Relaxed structures from a DFT study of the reaction Sn (second layer) + Si (top layer) → Sn (top layer) + Si (second layer) (direct exchange between the top two layers; the two bonded atoms swap places directly, with no adatom or vacancy to help) on clean Si(001)-2×1, strained by −1.5% in its plane

They can include metastable forms and reference structures, such as a clean host or a free molecule. Learned potentials proposed many of the starting structures, and made any amorphous part.

A slab (H32Si111Sn), relaxed in r2SCAN+rVV10 with the first 64 atoms held:
144
Lattice="15.1441 0 0 0 15.1441 0 0 0 22.5" pbc="T T F"
H 1.893 0.771 6
H 5.679 0.771 6
H 9.465 0.771 6
H 13.251 0.771 6
H 1.893 3.015 6
H 5.679 3.015 6
H 9.465 3.015 6
H 13.251 3.015 6
H 1.893 4.557 6
H 5.679 4.557 6
H 9.465 4.557 6
H 13.251 4.557 6
H 1.893 6.801 6
H 5.679 6.801 6
H 9.465 6.801 6
H 13.251 6.801 6
H 1.893 8.343 6
H 5.679 8.343 6
H 9.465 8.343 6
H 13.251 8.343 6
H 1.893 10.587 6
H 5.679 10.587 6
H 9.465 10.587 6
H 13.251 10.587 6
H 1.893 12.129 6
H 5.679 12.129 6
H 9.465 12.129 6
H 13.251 12.129 6
H 1.893 14.373 6
H 5.679 14.373 6
H 9.465 14.373 6
H 13.251 14.373 6
Si 1.893 1.893 6.98
Si 5.679 1.893 6.98
Si 9.465 1.893 6.98
Si 13.251 1.893 6.98
Si 1.893 5.679 6.98
Si 5.679 5.679 6.98
Si 9.465 5.679 6.98
Si 13.251 5.679 6.98
Si 1.893 9.465 6.98
Si 5.679 9.465 6.98
Si 9.465 9.465 6.98
Si 13.251 9.465 6.98
Si 1.893 13.251 6.98
Si 5.679 13.251 6.98
Si 9.465 13.251 6.98
Si 13.251 13.251 6.98
Si 0 1.893 8.354
Si 3.786 1.893 8.354
Si 7.572 1.893 8.354
Si 11.358 1.893 8.354
Si 0 5.679 8.354
Si 3.786 5.679 8.354
Si 7.572 5.679 8.354
Si 11.358 5.679 8.354
Si 0 9.465 8.354
Si 3.786 9.465 8.354
Si 7.572 9.465 8.354
Si 11.358 9.465 8.354
Si 0 13.251 8.354
Si 3.786 13.251 8.354
Si 7.572 13.251 8.354
Si 11.358 13.251 8.354
Si 3.811 0.002 9.728
Si 7.512 0.001 9.726
Si 15.089 -0.001 9.721
Si 3.84 3.783 9.722
Si 7.555 3.789 9.732
Si 11.415 3.786 9.729
Si 15.116 3.785 9.723
Si 3.792 7.578 9.719
Si 7.512 7.568 9.733
Si 11.369 7.571 9.726
Si 15.072 7.573 9.722
Si 3.858 11.358 9.729
Si 7.559 11.357 9.728
Si 11.424 11.359 9.725
Si 15.135 11.359 9.723
Si 11.383 15.141 9.72
Si 1.872 0.003 11.002
Si 1.908 3.786 10.996
Si 9.492 3.778 11.018
Si 9.44 7.54 11.019
Si 1.855 7.581 10.998
Si 9.497 11.344 11.007
Si 1.928 11.362 11.002
Si 9.447 15.129 10.993
Si 5.657 0.012 11.202
Si 5.696 3.778 11.186
Si 13.273 3.79 11.198
Si 5.634 7.596 11.183
Si 13.216 7.568 11.192
Si 5.717 11.359 11.204
Si 13.288 11.362 11.185
Si 13.232 15.138 11.182
Si 1.899 1.897 12.346
Si 9.484 1.87 12.338
Si 1.83 5.683 12.33
Si 9.477 9.443 12.344
Si 1.9 9.47 12.349
Si 1.9 13.255 12.348
Si 9.486 5.654 12.382
Si 9.468 13.242 12.351
Si 5.695 1.906 12.635
Si 13.266 1.881 12.596
Si 5.531 5.687 12.554
Si 13.231 5.682 12.626
Si 5.695 9.468 12.637
Si 13.264 9.469 12.596
Si 5.686 13.26 12.616
Si 13.26 13.252 12.608
Si 0.101 1.78 13.885
Si 7.712 1.78 13.888
Si 3.692 2.018 13.895
Si 11.289 1.981 13.876
Si 3.6 5.566 13.868
Si 11.265 5.562 13.929
Si 0.066 5.796 13.894
Si 0.098 9.358 13.887
Si 7.708 9.422 13.902
Si 3.694 9.58 13.901
Si 11.283 9.572 13.869
Si 3.696 13.145 13.893
Si 11.273 13.135 13.888
Si 0.103 13.367 13.889
Si 7.668 13.413 13.902
Sn 7.532 5.871 14.144
Si 2.803 0.008 14.629
Si 0.972 3.791 14.629
Si 2.768 7.585 14.631
Si 0.992 11.361 14.63
Si 8.59 11.433 14.598
Si 10.368 15.134 14.625
Si 10.4 7.595 14.674
Si 8.656 3.702 14.764
Si 0.588 0.003 15.387
Si 8.16 0.019 15.412
Si 10.893 3.737 15.416
Si 3.185 3.795 15.394
Si 0.556 7.579 15.39
Si 3.206 11.364 15.392
Si 10.795 11.352 15.379
Si 8.266 7.858 15.623

A slab (H32Si111Sn), relaxed in r2SCAN+rVV10 with the first 64 atoms held:
144
Lattice="15.1441 0 0 0 15.1441 0 0 0 22.5" pbc="T T F"
H 1.893 0.771 6
H 5.679 0.771 6
H 9.465 0.771 6
H 13.251 0.771 6
H 1.893 3.015 6
H 5.679 3.015 6
H 9.465 3.015 6
H 13.251 3.015 6
H 1.893 4.557 6
H 5.679 4.557 6
H 9.465 4.557 6
H 13.251 4.557 6
H 1.893 6.801 6
H 5.679 6.801 6
H 9.465 6.801 6
H 13.251 6.801 6
H 1.893 8.343 6
H 5.679 8.343 6
H 9.465 8.343 6
H 13.251 8.343 6
H 1.893 10.587 6
H 5.679 10.587 6
H 9.465 10.587 6
H 13.251 10.587 6
H 1.893 12.129 6
H 5.679 12.129 6
H 9.465 12.129 6
H 13.251 12.129 6
H 1.893 14.373 6
H 5.679 14.373 6
H 9.465 14.373 6
H 13.251 14.373 6
Si 1.893 1.893 6.98
Si 5.679 1.893 6.98
Si 9.465 1.893 6.98
Si 13.251 1.893 6.98
Si 1.893 5.679 6.98
Si 5.679 5.679 6.98
Si 9.465 5.679 6.98
Si 13.251 5.679 6.98
Si 1.893 9.465 6.98
Si 5.679 9.465 6.98
Si 9.465 9.465 6.98
Si 13.251 9.465 6.98
Si 1.893 13.251 6.98
Si 5.679 13.251 6.98
Si 9.465 13.251 6.98
Si 13.251 13.251 6.98
Si 0 1.893 8.354
Si 3.786 1.893 8.354
Si 7.572 1.893 8.354
Si 11.358 1.893 8.354
Si 0 5.679 8.354
Si 3.786 5.679 8.354
Si 7.572 5.679 8.354
Si 11.358 5.679 8.354
Si 0 9.465 8.354
Si 3.786 9.465 8.354
Si 7.572 9.465 8.354
Si 11.358 9.465 8.354
Si 0 13.251 8.354
Si 3.786 13.251 8.354
Si 7.572 13.251 8.354
Si 11.358 13.251 8.354
Si 3.847 0 9.722
Si 7.554 0 9.723
Si 11.426 -0.001 9.721
Si 15.128 0 9.725
Si 3.8 3.784 9.721
Si 7.514 3.789 9.731
Si 11.377 3.787 9.724
Si 15.083 3.785 9.722
Si 3.853 7.572 9.73
Si 7.555 7.571 9.73
Si 11.412 7.572 9.734
Si 15.124 7.573 9.725
Si 3.8 11.359 9.722
Si 7.515 11.356 9.731
Si 11.376 11.359 9.725
Si 15.083 11.36 9.722
Si 1.921 0.002 11.001
Si 9.497 -0.001 10.991
Si 1.865 3.785 11.001
Si 9.446 3.793 11.012
Si 1.919 7.574 11
Si 9.482 7.569 11.024
Si 1.865 11.359 11.001
Si 9.446 11.352 11.015
Si 13.282 0.002 11.192
Si 5.644 3.779 11.186
Si 13.226 3.784 11.185
Si 5.713 7.569 11.204
Si 13.277 7.574 11.194
Si 5.644 11.361 11.186
Si 13.226 11.365 11.185
Si 5.703 15.142 11.186
Si 1.893 1.894 12.349
Si 9.472 1.888 12.335
Si 1.887 5.68 12.342
Si 1.888 9.466 12.347
Si 1.892 13.252 12.344
Si 9.471 13.257 12.344
Si 9.46 5.676 12.381
Si 9.462 9.463 12.373
Si 5.673 1.886 12.606
Si 13.252 1.895 12.607
Si 5.666 5.662 12.613
Si 13.248 5.672 12.603
Si 5.665 9.475 12.61
Si 13.251 9.478 12.601
Si 5.673 13.254 12.607
Si 13.252 13.254 12.61
Si 3.689 1.778 13.894
Si 11.263 1.792 13.88
Si 0.094 2.007 13.889
Si 7.672 1.965 13.863
Si 7.643 5.438 13.881
Si 0.09 5.567 13.883
Si 3.678 5.787 13.887
Si 11.285 5.812 13.918
Si 3.682 9.351 13.892
Si 11.283 9.353 13.906
Si 0.09 9.581 13.888
Si 7.646 9.68 13.872
Si 0.097 13.141 13.887
Si 7.666 13.162 13.876
Si 3.686 13.362 13.888
Si 11.266 13.373 13.892
Si 0.988 0.002 14.628
Si 2.787 3.781 14.629
Si 10.368 3.798 14.623
Si 0.979 7.573 14.626
Si 2.792 11.357 14.629
Si 10.367 11.366 14.619
Si 8.579 15.135 14.607
Sn 8.57 7.56 14.937
Si 10.787 0.012 15.392
Si 8.153 3.701 15.385
Si 0.572 3.789 15.387
Si 3.195 7.568 15.388
Si 0.578 11.361 15.387
Si 8.152 11.417 15.379
Si 3.202 15.141 15.39
Si 11.125 7.586 15.505

A slab (H32Si111Sn), relaxed in r2SCAN+rVV10 with the first 64 atoms held:
144
Lattice="15.1441 0 0 0 15.1441 0 0 0 22.5" pbc="T T F"
H 1.893 0.771 6
H 5.679 0.771 6
H 9.465 0.771 6
H 13.251 0.771 6
H 1.893 3.015 6
H 5.679 3.015 6
H 9.465 3.015 6
H 13.251 3.015 6
H 1.893 4.557 6
H 5.679 4.557 6
H 9.465 4.557 6
H 13.251 4.557 6
H 1.893 6.801 6
H 5.679 6.801 6
H 9.465 6.801 6
H 13.251 6.801 6
H 1.893 8.343 6
H 5.679 8.343 6
H 9.465 8.343 6
H 13.251 8.343 6
H 1.893 10.587 6
H 5.679 10.587 6
H 9.465 10.587 6
H 13.251 10.587 6
H 1.893 12.129 6
H 5.679 12.129 6
H 9.465 12.129 6
H 13.251 12.129 6
H 1.893 14.373 6
H 5.679 14.373 6
H 9.465 14.373 6
H 13.251 14.373 6
Si 1.893 1.893 6.98
Si 5.679 1.893 6.98
Si 9.465 1.893 6.98
Si 13.251 1.893 6.98
Si 1.893 5.679 6.98
Si 5.679 5.679 6.98
Si 9.465 5.679 6.98
Si 13.251 5.679 6.98
Si 1.893 9.465 6.98
Si 5.679 9.465 6.98
Si 9.465 9.465 6.98
Si 13.251 9.465 6.98
Si 1.893 13.251 6.98
Si 5.679 13.251 6.98
Si 9.465 13.251 6.98
Si 13.251 13.251 6.98
Si 0 1.893 8.354
Si 3.786 1.893 8.354
Si 7.572 1.893 8.354
Si 11.358 1.893 8.354
Si 0 5.679 8.354
Si 3.786 5.679 8.354
Si 7.572 5.679 8.354
Si 11.358 5.679 8.354
Si 0 9.465 8.354
Si 3.786 9.465 8.354
Si 7.572 9.465 8.354
Si 11.358 9.465 8.354
Si 0 13.251 8.354
Si 3.786 13.251 8.354
Si 7.572 13.251 8.354
Si 11.358 13.251 8.354
Si 3.859 -0.001 9.729
Si 7.559 0 9.728
Si 11.424 -0.001 9.725
Si 15.135 -0.001 9.723
Si 3.792 3.779 9.719
Si 7.512 3.791 9.733
Si 11.367 3.789 9.727
Si 15.072 3.786 9.722
Si 3.84 7.574 9.721
Si 7.555 7.568 9.731
Si 11.415 7.571 9.729
Si 15.116 7.573 9.723
Si 3.812 11.356 9.729
Si 7.513 11.358 9.727
Si 11.383 11.362 9.72
Si 15.09 11.36 9.721
Si 1.929 -0.001 11.002
Si 9.497 0.014 11.006
Si 1.854 3.777 10.997
Si 9.439 3.824 11.021
Si 1.908 7.575 10.996
Si 9.492 7.582 11.017
Si 1.872 11.355 11.003
Si 9.447 11.38 10.994
Si 5.634 3.759 11.183
Si 13.216 3.792 11.192
Si 5.696 7.578 11.186
Si 13.273 7.569 11.198
Si 5.658 11.343 11.203
Si 13.233 11.367 11.181
Si 5.718 15.139 11.204
Si 13.289 15.142 11.185
Si 9.478 1.916 12.338
Si 1.829 5.677 12.326
Si 9.486 9.491 12.332
Si 1.903 13.249 12.345
Si 1.9 1.891 12.352
Si 9.487 5.71 12.39
Si 1.902 9.463 12.35
Si 9.472 13.265 12.358
Si 5.695 1.885 12.635
Si 13.265 1.891 12.595
Si 5.533 5.667 12.554
Si 13.231 5.677 12.628
Si 5.696 9.448 12.633
Si 13.268 9.479 12.593
Si 5.689 13.237 12.619
Si 13.261 13.253 12.608
Si 3.696 1.773 13.903
Si 11.282 1.797 13.864
Si 7.711 1.918 13.893
Si 0.097 2 13.889
Si 0.068 5.562 13.893
Si 3.598 5.788 13.863
Si 11.269 5.806 13.937
Si 3.696 9.338 13.9
Si 11.29 9.389 13.867
Si 0.101 9.579 13.887
Si 7.716 9.559 13.878
Si 0.105 13.136 13.886
Si 7.669 13.071 13.91
Si 3.696 13.351 13.891
Si 11.279 13.379 13.896
Sn 7.526 5.467 14.157
Si 2.765 3.768 14.625
Si 0.975 7.567 14.625
Si 2.802 11.346 14.633
Si 10.38 11.379 14.632
Si 0.994 15.141 14.628
Si 8.596 15.053 14.596
Si 10.4 3.773 14.673
Si 8.66 7.635 14.758
Si 10.799 0.019 15.383
Si 0.556 3.78 15.392
Si 3.186 7.557 15.393
Si 10.897 7.636 15.415
Si 8.169 11.317 15.41
Si 0.586 11.357 15.387
Si 3.208 15.132 15.391
Si 8.269 3.476 15.622

A slab (H32Si111Sn), relaxed in r2SCAN+rVV10 with the first 64 atoms held:
144
Lattice="15.1441 0 0 0 15.1441 0 0 0 22.5" pbc="T T F"
H 1.893 0.771 6
H 5.679 0.771 6
H 9.465 0.771 6
H 13.251 0.771 6
H 1.893 3.015 6
H 5.679 3.015 6
H 9.465 3.015 6
H 13.251 3.015 6
H 1.893 4.557 6
H 5.679 4.557 6
H 9.465 4.557 6
H 13.251 4.557 6
H 1.893 6.801 6
H 5.679 6.801 6
H 9.465 6.801 6
H 13.251 6.801 6
H 1.893 8.343 6
H 5.679 8.343 6
H 9.465 8.343 6
H 13.251 8.343 6
H 1.893 10.587 6
H 5.679 10.587 6
H 9.465 10.587 6
H 13.251 10.587 6
H 1.893 12.129 6
H 5.679 12.129 6
H 9.465 12.129 6
H 13.251 12.129 6
H 1.893 14.373 6
H 5.679 14.373 6
H 9.465 14.373 6
H 13.251 14.373 6
Si 1.893 1.893 6.98
Si 5.679 1.893 6.98
Si 9.465 1.893 6.98
Si 13.251 1.893 6.98
Si 1.893 5.679 6.98
Si 5.679 5.679 6.98
Si 9.465 5.679 6.98
Si 13.251 5.679 6.98
Si 1.893 9.465 6.98
Si 5.679 9.465 6.98
Si 9.465 9.465 6.98
Si 13.251 9.465 6.98
Si 1.893 13.251 6.98
Si 5.679 13.251 6.98
Si 9.465 13.251 6.98
Si 13.251 13.251 6.98
Si 0 1.893 8.354
Si 3.786 1.893 8.354
Si 7.572 1.893 8.354
Si 11.358 1.893 8.354
Si 0 5.679 8.354
Si 3.786 5.679 8.354
Si 7.572 5.679 8.354
Si 11.358 5.679 8.354
Si 0 9.465 8.354
Si 3.786 9.465 8.354
Si 7.572 9.465 8.354
Si 11.358 9.465 8.354
Si 0 13.251 8.354
Si 3.786 13.251 8.354
Si 7.572 13.251 8.354
Si 11.358 13.251 8.354
Si 7.562 0.002 9.732
Si 11.413 0.002 9.732
Si 3.809 3.786 9.725
Si 7.512 3.786 9.727
Si 11.38 3.786 9.722
Si 15.086 3.786 9.722
Si 3.848 7.575 9.72
Si 7.562 7.569 9.733
Si 11.413 7.57 9.732
Si 15.129 7.574 9.722
Si 3.799 11.358 9.725
Si 7.502 11.358 9.723
Si 11.371 11.358 9.726
Si 15.077 11.358 9.725
Si 3.848 15.141 9.72
Si 15.129 15.143 9.722
Si 1.922 -0.001 10.999
Si 9.493 0.018 11.032
Si 1.87 3.786 10.998
Si 9.446 3.785 10.999
Si 1.921 7.575 11
Si 9.493 7.551 11.033
Si 1.861 11.358 11.002
Si 9.429 11.358 10.999
Si 5.653 3.786 11.196
Si 13.229 3.786 11.185
Si 5.703 7.58 11.183
Si 13.283 7.579 11.185
Si 5.643 11.358 11.192
Si 13.219 11.359 11.192
Si 5.703 15.135 11.183
Si 13.283 15.138 11.185
Si 1.896 1.894 12.343
Si 1.895 5.68 12.34
Si 1.891 9.466 12.348
Si 1.891 13.252 12.346
Si 9.461 1.926 12.38
Si 9.462 5.643 12.383
Si 9.458 9.466 12.352
Si 9.458 13.248 12.355
Si 5.672 1.877 12.597
Si 13.266 1.888 12.593
Si 5.673 5.693 12.598
Si 13.267 5.686 12.594
Si 5.676 9.467 12.612
Si 13.251 9.467 12.611
Si 5.677 13.247 12.613
Si 13.25 13.251 12.612
Si 3.691 1.775 13.885
Si 11.294 1.796 13.884
Si 0.101 2.005 13.883
Si 7.64 1.958 13.889
Si 0.102 5.567 13.881
Si 7.64 5.606 13.893
Si 3.69 5.795 13.883
Si 11.297 5.785 13.887
Si 3.688 9.353 13.892
Si 11.261 9.366 13.888
Si 0.094 9.578 13.892
Si 7.658 9.601 13.9
Si 0.095 13.138 13.89
Si 7.658 13.109 13.904
Si 3.687 13.361 13.889
Si 11.262 13.362 13.893
Si 0.991 -0.001 14.625
Si 2.801 3.785 14.619
Si 0.989 7.573 14.627
Si 8.56 7.598 14.584
Si 2.793 11.357 14.631
Si 10.366 11.364 14.643
Si 8.559 15.112 14.587
Si 10.499 3.792 14.718
Si 3.204 -0.001 15.388
Si 10.766 0.01 15.367
Si 0.586 3.786 15.38
Si 3.203 7.57 15.388
Si 10.767 7.574 15.365
Si 0.577 11.359 15.389
Si 8.149 11.354 15.415
Sn 8.054 3.781 15.8
